Orthorhombic Y2Ag3Pt3P2 from first principles

This crystal was derived from YPt3P (P4mm; itself a constructed crystal) by replacing 50% of the Pt by Ag in an ordered pattern.

Our DFT code relaxed the cell in r2SCAN, with our DFT code's soft PAW datasets, plane waves to 500 eV, Gaussian smearing of 0.1 eV. A copy was also relaxed with the hybrid HSE06 (our DFT code) and PBEsol (our DFT code).

Computing times, on virtual CPUs of a shared AMD EPYC server
Method | k-points | One run
r2SCAN (our DFT code) | 6×6×6 | 2.2 min on 1 CPU
r2SCAN (VASP) | 6×6×6 | not given
PBEsol (our DFT code) | 6×6×6 | 65 s on 1 CPU
TM (VASP) | 6×6×6 | not given
r2SCAN+SOC (our DFT code) | 6×6×6 | 3.2 min on 2 CPUs
HSE06 (our DFT code) | 6×6×6 | 2.5 min on 8 CPUs
One run is the wall time to compute the 10-atom cell from scratch, at fixed geometry with those k-points, plus any analysis of its bands, orbitals and charges, which differs between methods.

The formation energy's elemental references include orthorhombic P. HSE06 tends to make a metal's bands too wide and its moments too large, so a GGA is often nearer to measurement. The density of states is a broadened average over interpolated bands, and can be 20% or more from the value at the Fermi level itself.

data_Y2Ag3Pt3P2
_symmetry_space_group_name_H-M 'Fmm2'
_symmetry_Int_Tables_number 42
_cell_length_a 7.769
_cell_length_b 8.296
_cell_length_c 11.465
_cell_angle_alpha 90
_cell_angle_beta 90
_cell_angle_gamma 90
loop_
_atom_site_label
_atom_site_fract_x
_atom_site_fract_y
_atom_site_fract_z
P1 0 0.2528 0.3639
Y1 0.2516 0 0.2809
Ag1 0 0.2303 0.1547
Pt1 0 0 0.9842
Ag2 0 0 0.5225
Pt2 0.25 0.25 0.4794

Formation energy (eV/atom): r2SCAN gives −0.673, HSE06 gives −0.716, PBEsol gives −0.651
Volume per atom (Å³): r2SCAN gives 18.47, HSE06 gives 18.54, PBEsol gives 17.93
Bulk modulus (GPa): PBEsol gives 128
Density of states within 0.4 eV of E_F (states/eV per atom): r2SCAN gives 0.37, HSE06 gives 0.28, PBEsol gives 0.41
Shear modulus (GPa): PBEsol gives 50
Debye temperature from elasticity (K): PBEsol gives 276

It has no band gap in r2SCAN. It has none in HSE06 either.

At 0 K, r2SCAN finds no imaginary vibration at the zone centre. Its r2SCAN energy of mixing from YPt3P and YAg3P in the P4mm structure is +96 meV/atom.